Relaxed surfaces of ScMgAlZnS5 (P3m1)

Miller indices refer to the conventional cell with roughly a = 3.7 Å, c = 15.1 Å. A slab's termination, or an adsorbate's site, needn't be the most stable one. Unless it was free, the lattice is the bulk crystal's, which may come from another functional.

A (0001) slab (2 Al, 2 Mg, 10 S, 2 Sc and 2 Zn atoms), relaxed in r2SCAN+rVV10 with the first 8 atoms held:
18
Lattice="3.7405 0 0 0 6.4788 0 0 0 27.2157" pbc="T T F"
Mg 1.87 1.08 11.958
Mg 0 4.319 11.958
S 0 0 13.187
S 1.87 3.239 13.187
Al 0 0 15.402
Al 1.87 3.239 15.402
S 1.87 1.08 16.226
S 0 4.319 16.226
S 1.87 1.082 7.539
S 0 4.321 7.54
Sc 0 0.002 8.739
Sc 1.87 3.242 8.739
S 0 2.16 10.448
S 1.87 5.401 10.447
S 0 0.02 19.202
Zn 1.87 1.146 19.594
Zn 0 4.343 19.728
S 1.87 3.261 20.259

A (11-20) slab (6 Al, 6 Mg, 30 S, 6 Sc and 6 Zn atoms), relaxed in r2SCAN+rVV10 with the first 18 atoms held:
54
Lattice="6.4788 0 0 0 14.8994 0 0 0 24.2513" pbc="T T F"
Sc 3.239 0.003 11.191
S 5.399 1.615 11.191
Mg 1.08 3.247 11.191
S 3.239 4.475 11.191
Al 3.239 6.691 11.191
S 1.08 7.514 11.191
S 3.239 10.446 11.191
Zn 1.08 11.054 11.191
S 1.08 13.638 11.191
Sc 0 0.003 13.061
S 2.16 1.615 13.061
Mg 4.319 3.247 13.061
S 0 4.475 13.061
Al 0 6.691 13.061
S 4.319 7.514 13.061
S 0 10.446 13.061
Zn 4.319 11.054 13.061
S 4.319 13.638 13.061
S 3.088 4.193 7.133
S 3.629 11.431 7.166
S 1.207 13.886 7.314
Sc 3.644 13.888 7.428
S 5.354 1.441 7.504
S 1.062 7.406 7.519
Mg 0.948 2.983 7.707
Al 2.78 6.165 7.92
Zn 1.496 11.689 7.937
Mg 4.247 3.083 9.138
S 4.231 7.401 9.233
S 0.154 10.441 9.177
Sc 0.092 0.13 9.296
S 6.363 4.45 9.322
Al 6.451 6.675 9.289
S 2.155 1.635 9.448
Zn 4.461 11.121 9.374
S 4.548 13.539 9.616
S 1.308 13.539 14.636
S 5.395 1.635 14.803
S 3.124 4.45 14.93
Zn 1.221 11.121 14.877
Sc 3.331 0.13 14.955
Al 3.212 6.675 14.962
S 0.991 7.401 15.018
Mg 1.007 3.083 15.113
S 3.394 10.441 15.074
Al 6.02 6.165 16.332
Zn 4.735 11.689 16.314
Mg 4.187 2.983 16.544
S 2.115 1.441 16.748
S 4.302 7.406 16.733
Sc 0.404 13.888 16.823
S 4.447 13.886 16.937
S 6.327 4.193 17.118
S 0.389 11.431 17.085

A (0001) slab (1 Al, 1 Mg, 5 S, 1 Sc and 1 Zn atoms), relaxed in r2SCAN+rVV10 with the first 3 atoms held:
9
Lattice="3.7405 0 0 -1.8703 3.2394 0 0 0 26.8677" pbc="T T F"
Sc 0 0 11.906
S 0 2.16 13.519
Mg 1.87 1.08 15.15
S 0 0 7.423
Zn 1.87 1.08 7.892
S 1.87 1.08 10.675
S 0 0 16.433
Al 0 0 18.612
S 1.87 1.08 19.507

A (01-11) slab (4 Al, 4 Mg, 20 S, 4 Sc and 4 Zn atoms), relaxed in r2SCAN+rVV10 with the first 14 atoms held:
36
Lattice="3.7405 0 0 -1.8703 15.2475 0 0 0 27.3981" pbc="T T F"
Sc 1.87 0.691 11.402
S 1.87 8.49 11.916
S 0 2.496 12.115
S 0 11.584 12.349
Mg 1.87 4.32 12.823
Al 0 7.914 13.147
S 0 5.75 13.617
S 0 15.162 13.781
Zn 0 12.637 14.33
Sc 0 1.379 14.567
S 0 9.178 15.082
S 1.87 3.184 15.28
S 1.87 12.272 15.514
Mg 0 5.008 15.989
S 0 14.196 7.176
Sc 0 0.097 8.322
Zn 0 12.225 8.336
S 0 7.801 8.821
S 1.87 11.166 8.934
S 1.87 1.891 8.999
Mg 0 3.598 9.797
Al 1.87 7.277 9.871
S 1.87 5.047 10.417
S 1.87 14.471 10.623
Zn 1.87 11.796 11.133
Al 1.87 8.471 16.144
S 0 0.518 17.007
S 1.87 6.512 17.114
Zn 1.87 13.333 17.517
Sc 1.87 2.257 17.637
S 1.87 10.012 17.78
S 0 3.727 18.294
S 0 12.821 18.949
Al 0 10.601 18.982
Mg 1.87 7.939 19.268
S 0 8.889 20.469

A (01-12) slab (4 Al, 4 Mg, 20 S, 4 Sc and 4 Zn atoms), relaxed in r2SCAN+rVV10 with the first 14 atoms held:
36
Lattice="3.7405 0 0 0 16.2471 0 0 0 26.604" pbc="T T F"
Sc 1.87 1.294 11.436
Al 0 8.719 11.739
S 0 3.204 11.783
Zn 0 13.582 11.98
Mg 1.87 5.13 12.122
S 0 6.688 12.623
S 1.87 13.455 13.213
S 0 10.336 13.391
S 1.87 0.996 13.92
Sc 0 2.586 14.406
Al 1.87 10.011 14.71
S 1.87 4.495 14.754
Zn 1.87 14.874 14.951
Mg 0 6.422 15.093
S 0 7.966 7.634
S 1.87 14.988 7.653
Sc 0 0.123 8.518
Al 1.87 7.541 8.73
S 1.87 2.002 8.833
Zn 1.87 13.278 9.16
Mg 0 3.85 9.332
S 1.87 5.415 9.592
S 0 12.38 10.005
S 1.87 9.136 10.53
S 0 15.932 10.943
S 1.87 8.013 15.745
S 0 14.855 16.36
S 1.87 11.316 16.624
S 0 2.272 16.718
Al 0 10.162 17.432
Sc 1.87 3.386 17.826
Zn 0 0.261 18.005
S 0 5.444 17.977
Mg 1.87 7.196 18.237
S 0 8.797 19.045
S 1.87 1.208 19.146
